Relaxed structures from a DFT study of interstitial O in amorphous Ga2O3

They can include metastable forms and reference structures, such as a clean host or a free molecule. Learned potentials proposed many of the starting structures, and made any amorphous part.

A periodic cell (Ga72O109), relaxed in r2SCAN:
181
Lattice="12.9124 0 0 0 12.9124 0 0 0 12.9124" pbc="T T T"
Ga 4.527 5.058 0.087
Ga 10.198 6.533 0.054
O 4.578 3.16 0.34
O 4.173 6.902 0.28
Ga 7.799 1.922 0.651
Ga 0.278 3.304 0.69
O 0.384 8.883 0.793
O 0.961 1.646 0.952
O 11.322 3.362 0.974
O 7.42 10.211 0.977
Ga 8.215 11.852 0.973
O 9.222 5.163 1.114
O 7.011 0.319 1.187
Ga 0.922 10.559 1.271
O 2.737 10.969 1.262
Ga 7.431 5.064 1.4
O 11.422 6.285 1.442
Ga 0.364 6.432 1.375
Ga 10.898 0.31 1.56
O 0.182 12.236 1.583
O 9.334 1.422 1.716
O 6.966 3.279 1.723
O 1.036 4.653 1.692
Ga 4.131 9.829 1.719
O 9.945 11.606 1.725
Ga 3.673 12.564 1.706
O 4.442 5.049 2.031
Ga 5.108 3.156 2.135
Ga 4.743 7.072 2.156
O 5.607 8.789 2.204
O 4.789 1.237 2.312
Ga 10.639 4.599 2.256
O 3.144 8.29 2.28
O 6.795 6.45 2.399
O 5.034 11.457 2.419
Ga 0.741 0.827 2.718
Ga 6.314 0.077 2.914
O 11.745 1.003 3.015
Ga 6.868 9.906 2.973
O 2.544 0.197 3.069
O 0.496 7.117 3.107
O 0.994 10.127 3.211
O 7.707 11.64 3.2
Ga 1.745 8.46 3.409
Ga 9.475 10.939 3.426
Ga 8.982 1.876 3.487
O 9.539 3.614 3.484
Ga 0.799 4.264 3.506
O 11.965 4.848 3.641
O 8.625 9.301 3.64
O 1.213 2.498 3.717
O 4.299 3.192 3.842
O 7.229 1.495 3.885
Ga 3.788 1.357 4.014
O 9.773 6.309 4.024
O 4.678 6.664 4.04
Ga 11.748 6.74 4.05
Ga 3.881 4.978 4.212
Ga 6.507 6.447 4.21
O 11.122 8.503 4.378
O 2.045 5.205 4.511
Ga 1.514 11.326 4.528
O 10.893 11.281 4.535
O 5.286 0.16 4.629
O 0.559 12.891 4.647
O 7.177 4.819 4.745
Ga 11.566 0.241 4.802
O 9.772 0.868 4.826
Ga 9.033 4.776 4.79
Ga 9.24 7.944 4.813
O 6 10.098 4.779
O 3.171 10.635 5.011
O 2.142 8.06 5.206
Ga 4.803 11.415 5.248
O 7.327 7.639 5.331
Ga 1.17 1.789 5.472
Ga 11.713 9.854 5.456
O 2.92 1.107 5.613
Ga 6.616 1.284 5.65
O 12.228 1.871 5.723
O 12.486 6.436 5.826
Ga 1.422 6.481 5.798
O 0.49 10.452 5.856
O 4.702 4.965 5.964
O 7.804 2.746 6.245
Ga 6.265 3.967 6.219
Ga 6.372 8.962 6.204
O 9.894 4.524 6.411
Ga 2.919 9.271 6.441
O 5.303 2.307 6.502
O 9.828 7.373 6.52
O 7.669 0.053 6.617
Ga 9.416 0.584 6.6
O 1.748 2.917 6.874
O 4.622 8.626 6.923
O 10.975 12.529 6.888
Ga 11.176 5.748 6.992
O 5.09 11.849 7.071
Ga 3.498 2.053 7.182
O 7.522 9.989 7.249
Ga 11.783 2.564 7.309
O 2.154 5.718 7.299
O 11.671 9.409 7.316
Ga 8.675 3.679 7.581
O 7.223 4.947 7.551
Ga 3.938 5.341 7.562
O 2.465 10.698 7.614
Ga 6.83 11.666 7.623
O 9.967 2.041 7.715
O 12.274 4.291 7.659
Ga 0.607 10.072 7.696
O 1.513 8.402 7.789
Ga 10.444 8.219 8
Ga 1.21 4.276 8.068
O 3.809 3.651 8.326
O 3.203 0.645 8.384
Ga 3.815 11.544 8.526
Ga 11.813 12.689 8.504
O 12.53 1.506 8.654
O 4.888 6.38 8.694
O 10.779 6.429 8.714
Ga 6.732 6.156 8.834
O 6.723 8.083 8.78
Ga 4.867 8.467 8.846
O 0.029 11.32 9.018
Ga 7.769 9.632 9.226
O 4.99 10.257 9.274
O 7.571 11.619 9.279
O 9.127 3.788 9.387
O 9.533 8.931 9.358
Ga 1.726 7.788 9.503
Ga 9.842 1.779 9.624
O 1.344 3.549 9.718
O 1.057 6.141 9.697
O 8.062 1.354 9.846
O 10.498 12.902 9.795
Ga 9.721 5.496 9.923
Ga 4.457 3.563 10.018
O 6.228 3.938 10.02
Ga 2.615 0.79 10.126
O 7.998 6.176 10.194
O 3.448 8.116 10.189
O 3.194 11.937 10.332
Ga 0.022 2.43 10.376
O 0.609 8.92 10.552
O 3.907 1.977 10.756
O 11.083 2.508 10.773
Ga 7.438 2.867 10.773
Ga 12.887 10.643 10.753
Ga 7.383 12.711 10.822
O 1.004 0.98 11.036
O 3.926 5.034 11.075
O 8.138 9.847 11.119
Ga 1.168 5.1 11.158
Ga 9.783 8.993 11.27
O 11.066 10.524 11.307
O 6.1 8.159 11.549
Ga 10.433 12.231 11.517
O 10.434 5.228 11.579
O 6.093 11.605 11.637
Ga 4.254 11.458 11.722
Ga 7.293 6.787 11.824
Ga 4.262 8.095 11.842
O 6.546 1.517 11.858
O 0.107 3.75 11.864
O 11.123 7.852 11.853
O 2.796 4.659 11.984
Ga 12.902 8.131 12.113
O 8.734 12.473 12.13
O 8.672 2.928 12.214
Ga 10.46 3.498 12.239
Ga 6.665 9.863 12.25
O 0.823 11.36 12.164
Ga 4.77 1.607 12.353
O 0.77 6.504 12.487
O 8.761 7.609 12.513
O 4.466 9.814 12.619
Ga 0.443 0.178 12.729
O 11.438 0.377 12.675
O 6.491 5.382 12.711
O 3.88 0.072 12.811

A periodic cell (Ga72O109), relaxed in HSE06:
181
Lattice="12.9124 0 0 0 12.9124 0 0 0 12.9124" pbc="T T T"
Ga 4.611 5.061 -0.001
Ga 10.207 6.533 0.035
O 4.76 3.134 0.233
O 4.194 6.897 0.228
Ga 0.231 3.311 0.697
O 0.34 8.921 0.797
Ga 7.934 2.008 0.873
O 0.901 1.649 0.955
O 11.28 3.389 0.963
O 7.451 10.231 0.998
Ga 8.231 11.891 0.998
O 7.054 0.414 1.144
O 9.212 5.169 1.108
Ga 0.889 10.573 1.3
Ga 7.42 5.131 1.393
O 11.408 6.283 1.433
Ga 0.346 6.402 1.396
O 2.691 10.996 1.439
Ga 10.994 0.214 1.605
O 0.12 12.245 1.611
O 0.995 4.631 1.726
Ga 4.071 9.803 1.687
O 9.962 11.574 1.736
Ga 3.695 12.572 1.713
O 9.418 1.385 1.819
O 7.003 3.353 1.795
O 4.525 5.037 1.889
Ga 5.117 3.201 2.081
Ga 4.724 7.046 2.106
O 5.555 8.807 2.195
O 4.837 1.289 2.296
Ga 10.619 4.62 2.262
O 3.11 8.247 2.263
O 6.79 6.504 2.398
O 5.08 11.488 2.38
Ga 0.748 0.85 2.732
Ga 6.33 0.123 2.885
Ga 6.821 9.956 2.931
O 2.572 0.333 3.004
O 11.757 0.993 3.065
O 0.47 7.107 3.114
O 7.722 11.678 3.143
O 0.938 10.084 3.239
Ga 1.73 8.434 3.403
Ga 9.468 10.924 3.426
O 9.541 3.62 3.503
Ga 0.763 4.275 3.542
Ga 9.066 1.86 3.581
O 11.936 4.872 3.654
O 8.578 9.326 3.66
O 1.171 2.517 3.751
O 4.259 3.246 3.788
O 7.292 1.482 3.897
Ga 3.813 1.408 3.986
O 9.746 6.324 4.012
O 4.641 6.59 3.985
Ga 11.724 6.757 4.063
Ga 6.47 6.45 4.195
Ga 3.834 4.96 4.328
O 11.091 8.51 4.381
Ga 1.483 11.267 4.544
O 5.301 0.197 4.6
O 2.002 5.211 4.563
O 10.876 11.275 4.553
O 0.602 12.862 4.625
O 5.988 10.153 4.746
Ga 11.599 0.208 4.827
O 7.16 4.845 4.759
Ga 9.011 4.796 4.785
Ga 9.201 7.953 4.801
O 9.816 0.853 4.906
O 3.169 10.648 4.99
O 2.135 8.064 5.215
Ga 4.787 11.464 5.217
O 7.277 7.651 5.312
Ga 1.201 1.762 5.473
Ga 11.691 9.844 5.468
O 2.956 1.121 5.589
Ga 6.645 1.291 5.649
O 12.276 1.784 5.774
Ga 1.402 6.508 5.848
O 12.468 6.462 5.841
O 0.463 10.442 5.872
O 4.693 4.974 6.012
O 7.798 2.765 6.247
Ga 6.272 3.981 6.234
Ga 6.361 9.01 6.15
O 9.882 4.533 6.393
Ga 2.927 9.288 6.428
O 5.312 2.319 6.473
O 9.783 7.388 6.504
O 7.668 0.057 6.647
Ga 9.435 0.515 6.659
O 1.778 2.889 6.87
O 4.632 8.655 6.896
O 10.989 12.472 6.942
Ga 11.179 5.716 6.984
O 5.073 11.887 7.036
Ga 3.525 2.043 7.173
O 7.503 10.003 7.227
Ga 11.777 2.529 7.313
O 2.143 5.701 7.326
O 11.682 9.384 7.315
Ga 8.688 3.676 7.576
O 12.285 4.26 7.593
O 7.228 4.946 7.567
Ga 3.929 5.335 7.617
O 2.45 10.714 7.578
Ga 6.791 11.663 7.625
O 9.978 2.011 7.707
Ga 0.605 10.062 7.704
O 1.534 8.413 7.804
Ga 1.207 4.228 8.033
Ga 10.452 8.196 7.97
O 3.82 3.634 8.338
O 3.198 0.646 8.381
Ga 3.785 11.581 8.492
Ga 11.837 12.678 8.544
O 12.51 1.515 8.687
O 4.922 6.412 8.659
O 10.782 6.419 8.685
Ga 6.76 6.228 8.776
O 6.724 8.135 8.822
Ga 4.874 8.519 8.817
O 0.055 11.306 9.039
Ga 7.815 9.65 9.207
O 4.965 10.309 9.209
O 9.219 3.796 9.332
O 9.565 8.931 9.326
O 7.541 11.6 9.276
Ga 1.758 7.817 9.524
Ga 9.88 1.789 9.626
O 1.289 3.591 9.708
O 8.141 1.318 9.843
O 1.059 6.203 9.76
O 10.533 12.903 9.822
Ga 9.719 5.49 9.899
Ga 4.459 3.514 10.032
Ga 2.576 0.771 10.12
O 6.229 3.833 10.061
O 8.002 6.196 10.15
O 3.498 8.124 10.156
O 3.188 11.941 10.32
Ga 0.007 2.459 10.406
O 0.675 8.946 10.602
O 3.76 2.009 10.794
O 11.071 2.509 10.827
Ga 7.356 2.687 10.806
Ga 0.022 10.655 10.787
Ga 7.337 12.655 10.835
O 0.964 0.977 11.026
O 3.931 5.018 11.046
O 8.226 9.844 11.095
Ga 1.191 5.115 11.172
Ga 9.863 8.993 11.23
O 11.11 10.524 11.308
Ga 10.418 12.214 11.524
O 6.372 1.263 11.56
O 10.372 5.21 11.577
O 6.121 8.215 11.612
O 6.079 11.458 11.65
Ga 4.241 11.406 11.7
Ga 7.326 6.824 11.78
O 11.164 7.82 11.816
Ga 4.264 8.124 11.832
O 0.134 3.768 11.877
O 2.834 4.658 11.949
Ga 0.021 8.124 12.13
O 8.717 12.408 12.125
O 0.851 11.388 12.203
Ga 4.732 1.544 12.306
O 8.59 2.844 12.258
Ga 10.375 3.494 12.252
Ga 6.806 9.842 12.255
O 0.797 6.508 12.535
O 8.794 7.626 12.485
O 4.216 9.795 12.625
Ga 0.42 0.195 12.726
O 11.421 0.345 12.692
O 6.546 5.428 12.675
O 3.87 0.016 12.81

A periodic cell (Ga72O109, charge -1, net moment 1 μB), relaxed in r2SCAN:
181
Lattice="12.9124 0 0 0 12.9124 0 0 0 12.9124" pbc="T T T"
Ga 10.194 6.563 0.076
O 4.786 3.068 0.197
O 4.375 6.897 0.166
Ga 0.331 3.381 0.704
O 0.439 8.713 0.803
Ga 7.908 2.053 0.888
O 11.369 3.477 0.933
O 0.861 1.653 0.988
O 7.293 10.264 0.96
Ga 8.159 11.896 1.017
O 7.022 0.472 1.145
O 9.236 5.132 1.11
Ga 0.878 10.466 1.303
Ga 7.436 5.136 1.373
Ga 3.824 9.437 1.428
O 11.372 6.346 1.506
Ga 0.31 6.57 1.493
O 2.72 10.857 1.532
Ga 10.905 0.274 1.617
O 0.212 12.186 1.635
O 9.933 11.59 1.702
O 9.408 1.476 1.849
O 6.982 3.386 1.82
O 0.996 4.739 1.784
O 4.48 4.998 1.752
Ga 3.726 12.437 1.785
Ga 5.071 3.234 2.069
Ga 4.728 6.916 2.062
O 2.928 7.955 2.166
O 5.37 8.815 2.175
O 4.81 1.353 2.305
Ga 10.674 4.654 2.298
O 6.747 6.491 2.368
O 5.187 11.611 2.583
Ga 0.75 0.861 2.739
Ga 6.602 10.104 2.847
Ga 6.348 0.254 2.919
O 2.579 0.29 3.008
O 11.741 0.993 3.06
O 7.734 11.754 3.097
O 0.93 10.011 3.244
O 0.393 7.136 3.254
Ga 9.427 10.937 3.408
O 9.575 3.678 3.548
Ga 1.735 8.361 3.486
Ga 9.084 1.927 3.638
Ga 0.799 4.367 3.612
O 8.524 9.362 3.602
O 1.177 2.559 3.748
O 11.934 4.886 3.743
O 4.223 3.321 3.823
O 7.313 1.57 3.943
O 4.606 6.521 3.946
Ga 3.78 1.472 3.961
O 9.749 6.38 4.082
Ga 6.431 6.413 4.182
Ga 11.691 6.759 4.217
Ga 3.737 4.981 4.509
O 11.075 8.53 4.454
Ga 1.436 11.27 4.507
O 10.864 11.312 4.516
O 5.315 0.352 4.636
O 0.578 12.871 4.602
O 1.947 5.318 4.692
O 5.983 10.209 4.71
Ga 11.581 0.231 4.837
O 7.215 4.863 4.792
Ga 9.139 8.047 4.791
Ga 9.07 4.851 4.861
O 3.173 10.751 4.938
O 9.811 0.896 4.968
Ga 4.817 11.573 5.087
O 7.204 7.677 5.207
O 2.197 8.12 5.285
Ga 1.22 1.833 5.482
Ga 11.653 9.912 5.487
O 2.952 1.132 5.569
Ga 6.644 1.332 5.708
O 12.299 1.789 5.812
O 0.464 10.454 5.888
O 12.436 6.462 6.007
O 4.785 5.049 6.077
Ga 6.458 9.074 6.092
O 7.849 2.787 6.287
Ga 6.336 4.019 6.277
Ga 1.354 6.769 6.252
Ga 3.124 9.403 6.27
O 9.969 4.567 6.469
O 5.331 2.388 6.552
O 9.401 7.675 6.566
O 7.598 0.076 6.723
Ga 9.38 0.502 6.721
O 1.853 2.973 6.837
O 4.73 8.664 6.811
O 4.972 11.941 6.939
O 10.92 12.417 6.972
Ga 3.534 2.074 7.161
Ga 11.4 5.495 7.187
O 7.529 10.11 7.183
O 11.65 9.392 7.302
Ga 11.869 2.408 7.429
O 2.284 5.663 7.356
Ga 8.765 3.66 7.626
O 7.296 4.946 7.63
Ga 4.048 5.37 7.708
Ga 0.589 9.887 7.702
O 2.472 10.424 7.673
Ga 6.625 11.647 7.702
O 10.009 2.005 7.763
O 1.223 8.084 7.808
O 12.42 4.111 7.857
Ga 10.417 8.187 7.916
O 3.138 0.624 8.292
Ga 1.429 4.173 8.278
O 3.802 3.687 8.443
Ga 3.703 11.631 8.445
Ga 11.77 12.55 8.585
Ga 6.855 6.331 8.735
O 10.791 6.431 8.671
O 6.8 8.221 8.739
Ga 4.96 8.63 8.72
O 12.486 1.345 8.775
O 5.017 6.457 8.756
O 5.103 10.468 9.017
O 0.053 11.211 9.023
Ga 7.917 9.709 9.157
O 9.633 8.949 9.348
O 7.603 11.648 9.267
O 9.277 3.82 9.388
Ga 1.716 7.559 9.537
O 1.579 2.864 9.587
O 1.22 5.702 9.636
Ga 9.923 1.807 9.704
O 3.481 8.328 9.836
O 8.152 1.384 9.86
Ga 9.738 5.526 9.934
O 10.488 12.884 9.886
Ga 2.443 0.927 10.002
Ga 4.292 3.526 10.204
O 8.042 6.266 10.15
O 6.08 3.877 10.263
O 3.094 11.974 10.252
O 0.449 8.804 10.407
Ga 0.076 2.385 10.53
O 3.817 1.856 10.799
Ga 7.279 2.694 10.828
Ga 12.903 10.564 10.767
Ga 7.318 12.645 10.832
O 11.147 2.558 10.912
O 0.903 0.807 11.115
O 8.201 9.838 11.09
Ga 9.85 8.988 11.256
O 11.083 10.51 11.342
O 3.496 4.774 11.357
Ga 1.656 5.222 11.361
O 2.251 7.245 11.466
O 6.016 8.22 11.481
O 6.381 1.211 11.577
O 10.409 5.249 11.605
Ga 4.121 11.393 11.634
O 5.976 11.428 11.585
Ga 10.39 12.189 11.585
Ga 4.049 8.01 11.65
Ga 7.27 6.877 11.757
O 0.614 3.727 11.856
O 11.159 7.844 11.902
Ga 0.08 8.039 12.05
O 8.671 12.396 12.149
Ga 6.72 9.824 12.178
Ga 4.731 1.433 12.345
O 8.576 2.859 12.264
Ga 10.333 3.542 12.303
O 0.804 11.198 12.264
O 8.751 7.636 12.515
O 3.996 9.706 12.454
O 6.604 5.396 12.622
O 0.571 6.304 12.563
O 11.415 0.313 12.74
Ga 0.424 0.094 12.79
Ga 4.688 5.023 12.797
O 3.854 12.822 12.883

A periodic cell (Ga72O109, charge -1, net moment 1 μB), relaxed in HSE06:
181
Lattice="12.9124 0 0 0 12.9124 0 0 0 12.9124" pbc="T T T"
Ga 10.188 6.559 0.071
O 4.8 3.067 0.193
O 4.384 6.9 0.169
Ga 0.312 3.376 0.696
O 0.43 8.744 0.805
Ga 7.925 2.069 0.915
O 11.354 3.486 0.92
O 0.836 1.655 0.984
O 7.303 10.269 0.966
Ga 8.164 11.897 1.024
O 9.227 5.15 1.12
O 7.053 0.483 1.153
Ga 0.888 10.477 1.304
Ga 7.429 5.146 1.369
Ga 3.821 9.435 1.426
O 11.372 6.336 1.488
Ga 0.304 6.531 1.49
O 2.731 10.863 1.536
Ga 10.9 0.281 1.619
O 0.228 12.189 1.63
O 4.487 4.998 1.744
O 9.931 11.602 1.716
O 6.986 3.399 1.826
O 0.983 4.719 1.781
Ga 3.735 12.441 1.782
O 9.42 1.49 1.869
Ga 5.077 3.237 2.062
Ga 4.735 6.919 2.06
O 2.938 7.961 2.175
O 5.37 8.826 2.172
O 4.84 1.36 2.307
Ga 10.667 4.658 2.292
O 6.739 6.49 2.373
O 5.2 11.625 2.569
Ga 0.758 0.858 2.733
Ga 6.589 10.122 2.843
Ga 6.359 0.259 2.919
O 2.596 0.336 2.976
O 11.749 0.977 3.058
O 7.735 11.752 3.099
O 0.388 7.133 3.236
O 0.948 10.006 3.245
Ga 9.426 10.939 3.412
Ga 1.73 8.35 3.48
O 9.578 3.683 3.555
Ga 0.793 4.363 3.612
O 8.532 9.37 3.613
Ga 9.093 1.931 3.658
O 11.933 4.896 3.729
O 1.15 2.558 3.755
O 4.212 3.322 3.803
O 4.608 6.51 3.939
Ga 3.796 1.476 3.952
O 7.328 1.558 3.958
O 9.756 6.389 4.092
Ga 6.428 6.413 4.184
Ga 11.695 6.762 4.218
Ga 3.733 4.976 4.497
O 11.083 8.529 4.467
Ga 1.427 11.251 4.519
O 10.857 11.314 4.53
O 5.32 0.352 4.633
O 0.592 12.858 4.579
O 1.948 5.312 4.676
O 5.972 10.223 4.706
Ga 11.593 0.225 4.825
O 7.22 4.875 4.804
Ga 9.14 8.053 4.788
Ga 9.071 4.862 4.858
O 9.831 0.903 4.981
O 3.17 10.765 4.951
Ga 4.814 11.586 5.103
O 7.194 7.687 5.195
O 2.183 8.126 5.289
Ga 1.231 1.828 5.477
Ga 11.641 9.912 5.5
O 2.96 1.14 5.556
Ga 6.647 1.326 5.718
O 12.323 1.739 5.839
O 0.452 10.454 5.896
O 12.437 6.456 6.01
O 4.777 5.028 6.067
Ga 6.451 9.083 6.077
O 7.843 2.786 6.294
Ga 6.337 4.017 6.278
Ga 1.346 6.785 6.272
Ga 3.122 9.408 6.266
O 9.963 4.574 6.465
O 5.333 2.385 6.55
O 9.379 7.716 6.564
O 7.6 0.074 6.733
Ga 9.384 0.492 6.724
O 1.86 2.961 6.836
O 4.727 8.679 6.807
O 4.972 11.961 6.944
O 10.902 12.396 6.997
Ga 3.537 2.065 7.158
Ga 11.403 5.48 7.185
O 7.505 10.104 7.19
O 2.274 5.654 7.347
O 11.654 9.378 7.306
Ga 11.872 2.389 7.435
Ga 8.765 3.663 7.619
O 7.294 4.945 7.63
Ga 4.039 5.359 7.692
Ga 0.587 9.888 7.704
O 2.47 10.425 7.67
Ga 6.614 11.641 7.713
O 10.013 1.996 7.762
O 12.424 4.096 7.837
O 1.226 8.088 7.82
Ga 10.411 8.184 7.911
O 3.134 0.626 8.297
Ga 1.432 4.163 8.268
O 3.798 3.687 8.445
Ga 3.697 11.636 8.444
Ga 11.761 12.54 8.596
Ga 6.847 6.336 8.722
O 5.018 6.45 8.716
O 10.779 6.423 8.654
Ga 4.953 8.647 8.714
O 12.474 1.335 8.788
O 6.785 8.225 8.765
O 5.099 10.482 8.998
O 0.044 11.199 9.027
Ga 7.913 9.704 9.158
O 9.626 8.937 9.345
O 7.598 11.64 9.271
O 9.294 3.821 9.368
Ga 1.721 7.562 9.546
O 1.564 2.871 9.584
O 1.235 5.712 9.639
Ga 9.925 1.801 9.7
O 3.5 8.288 9.845
O 8.163 1.381 9.88
Ga 9.726 5.523 9.922
O 10.491 12.883 9.899
Ga 2.447 0.925 10.008
O 8.03 6.259 10.139
Ga 4.29 3.529 10.204
O 6.077 3.852 10.277
O 3.111 11.982 10.255
O 0.469 8.8 10.436
Ga 0.073 2.383 10.529
O 3.807 1.866 10.803
Ga 7.27 2.669 10.844
Ga 12.907 10.558 10.77
Ga 7.321 12.628 10.838
O 11.143 2.556 10.909
O 0.911 0.82 11.121
O 8.213 9.833 11.087
Ga 9.857 8.985 11.247
O 11.087 10.505 11.337
O 3.49 4.763 11.368
Ga 1.652 5.211 11.357
O 2.28 7.24 11.472
O 6.032 8.227 11.505
O 6.367 1.186 11.563
O 10.384 5.248 11.597
Ga 4.131 11.394 11.638
O 5.981 11.407 11.584
Ga 10.388 12.179 11.588
Ga 7.277 6.875 11.748
Ga 4.081 8.022 11.659
O 0.599 3.733 11.853
O 11.156 7.839 11.9
Ga 0.065 8.048 12.075
Ga 6.748 9.823 12.185
O 8.672 12.375 12.151
Ga 4.73 1.437 12.339
O 8.569 2.858 12.276
Ga 10.325 3.542 12.288
O 0.799 11.212 12.256
O 8.755 7.633 12.501
O 3.982 9.71 12.456
O 6.602 5.407 12.621
O 0.625 6.335 12.569
O 11.409 0.298 12.746
Ga 0.417 0.095 12.788
Ga 4.689 5.026 12.797
O 3.873 12.822 12.883

A periodic cell (Ga72O109, charge -2), relaxed in r2SCAN:
181
Lattice="12.9124 0 0 0 12.9124 0 0 0 12.9124" pbc="T T T"
Ga 10.259 6.587 0.074
O 4.359 6.916 0.146
O 4.814 3.072 0.177
Ga 0.343 3.389 0.693
O 0.493 8.676 0.791
Ga 7.918 2.066 0.904
O 11.381 3.492 0.935
O 0.843 1.646 0.999
O 7.296 10.272 0.957
Ga 8.161 11.903 1.023
O 7.026 0.485 1.142
O 9.247 5.073 1.067
Ga 7.451 5.139 1.349
Ga 0.877 10.441 1.288
Ga 3.808 9.406 1.381
Ga 0.242 6.544 1.486
O 2.722 10.84 1.542
Ga 10.91 0.269 1.627
O 11.289 6.39 1.625
O 0.211 12.169 1.643
O 4.487 5.005 1.733
O 9.934 11.589 1.711
O 6.986 3.397 1.828
O 0.992 4.724 1.805
Ga 3.718 12.421 1.778
O 9.413 1.477 1.862
Ga 4.726 6.918 2.046
Ga 5.074 3.244 2.053
O 5.369 8.82 2.143
O 2.943 7.941 2.174
O 4.81 1.366 2.289
Ga 10.666 4.647 2.307
O 6.763 6.491 2.353
O 5.194 11.626 2.571
Ga 0.746 0.852 2.745
Ga 6.582 10.119 2.824
Ga 6.346 0.271 2.913
O 2.583 0.296 2.996
O 11.735 0.982 3.078
O 7.735 11.762 3.091
O 0.919 9.99 3.242
O 0.39 7.115 3.251
Ga 9.424 10.937 3.417
Ga 1.73 8.339 3.473
O 9.571 3.67 3.559
Ga 0.798 4.361 3.622
O 8.529 9.364 3.614
Ga 9.091 1.916 3.656
O 1.17 2.549 3.758
O 4.223 3.329 3.808
O 11.928 4.867 3.767
Ga 3.776 1.482 3.946
O 4.62 6.514 3.933
O 7.318 1.568 3.955
O 9.739 6.377 4.117
Ga 6.443 6.409 4.165
Ga 11.687 6.747 4.205
Ga 3.738 4.984 4.508
O 11.078 8.52 4.468
Ga 1.426 11.247 4.503
O 10.867 11.301 4.528
O 5.31 0.366 4.616
O 0.58 12.855 4.599
O 1.953 5.315 4.686
O 5.979 10.219 4.684
O 7.215 4.86 4.791
Ga 9.142 8.051 4.805
Ga 11.581 0.216 4.853
Ga 9.068 4.841 4.875
O 3.17 10.749 4.924
O 9.808 0.881 4.989
Ga 4.81 11.584 5.069
O 7.201 7.675 5.196
O 2.202 8.12 5.279
Ga 1.223 1.834 5.491
Ga 11.662 9.898 5.5
O 2.956 1.142 5.56
Ga 6.636 1.32 5.723
O 12.305 1.762 5.832
O 0.471 10.445 5.902
O 12.44 6.466 6.013
O 4.787 5.042 6.075
Ga 6.476 9.093 6.064
O 7.848 2.786 6.29
Ga 6.343 4.022 6.282
Ga 1.355 6.791 6.278
Ga 3.122 9.408 6.267
O 9.978 4.562 6.475
O 5.332 2.394 6.56
O 9.366 7.73 6.591
Ga 9.362 0.483 6.746
O 7.576 0.07 6.752
O 1.854 2.984 6.834
O 4.75 8.704 6.8
O 4.96 11.994 6.897
O 10.901 12.396 6.993
Ga 3.532 2.09 7.155
Ga 11.423 5.476 7.19
O 7.53 10.121 7.172
O 2.293 5.659 7.34
O 11.673 9.372 7.311
Ga 11.872 2.396 7.446
Ga 8.772 3.653 7.631
O 7.314 4.953 7.627
Ga 4.053 5.375 7.708
Ga 0.603 9.881 7.732
O 2.483 10.445 7.666
Ga 6.574 11.615 7.744
O 10.005 1.999 7.768
O 1.271 8.088 7.814
O 12.432 4.096 7.867
Ga 10.434 8.178 7.924
O 3.133 0.643 8.284
Ga 1.454 4.176 8.312
Ga 3.699 11.681 8.413
O 3.777 3.698 8.455
Ga 11.758 12.537 8.605
Ga 6.863 6.349 8.724
O 5.04 6.44 8.744
O 10.798 6.423 8.66
Ga 4.998 8.719 8.703
O 12.463 1.331 8.794
O 6.812 8.248 8.759
O 5.174 10.579 8.944
O 0.05 11.21 9.038
Ga 7.964 9.716 9.165
O 7.658 11.647 9.264
O 9.297 3.825 9.386
O 9.666 8.943 9.365
O 1.565 2.798 9.558
O 1.262 5.677 9.638
Ga 1.795 7.566 9.56
Ga 9.928 1.822 9.721
O 3.556 8.372 9.767
O 8.156 1.392 9.861
Ga 9.742 5.533 9.932
O 10.475 12.894 9.899
Ga 2.423 0.947 9.993
O 8.047 6.274 10.14
Ga 4.257 3.549 10.226
O 3.107 11.986 10.234
O 6.058 3.86 10.268
O 0.428 8.802 10.36
Ga 0.081 2.39 10.563
O 3.792 1.87 10.81
Ga 7.252 2.674 10.832
Ga 12.889 10.53 10.785
Ga 7.323 12.625 10.827
O 11.146 2.573 10.94
O 0.891 0.79 11.124
O 8.229 9.829 11.105
Ga 9.889 8.98 11.282
O 11.077 10.529 11.349
O 3.478 4.808 11.37
Ga 1.616 5.334 11.438
O 6.356 1.178 11.548
O 2.163 7.283 11.466
O 6.013 8.221 11.494
O 10.413 5.266 11.599
Ga 3.956 7.988 11.6
Ga 4.114 11.387 11.623
O 5.973 11.401 11.571
Ga 10.384 12.199 11.593
Ga 7.28 6.896 11.751
O 0.696 3.689 11.854
O 11.222 7.882 11.943
Ga 0.238 7.939 12.021
Ga 6.731 9.806 12.174
O 8.666 12.402 12.157
Ga 4.721 1.431 12.34
O 8.563 2.847 12.261
Ga 10.309 3.574 12.326
O 0.804 11.185 12.273
O 3.948 9.696 12.418
O 8.78 7.62 12.514
O 6.608 5.408 12.609
O 0.307 6.159 12.599
Ga 0.423 0.082 12.799
O 11.412 0.312 12.753
Ga 4.692 5.046 12.779
O 3.853 12.813 12.879
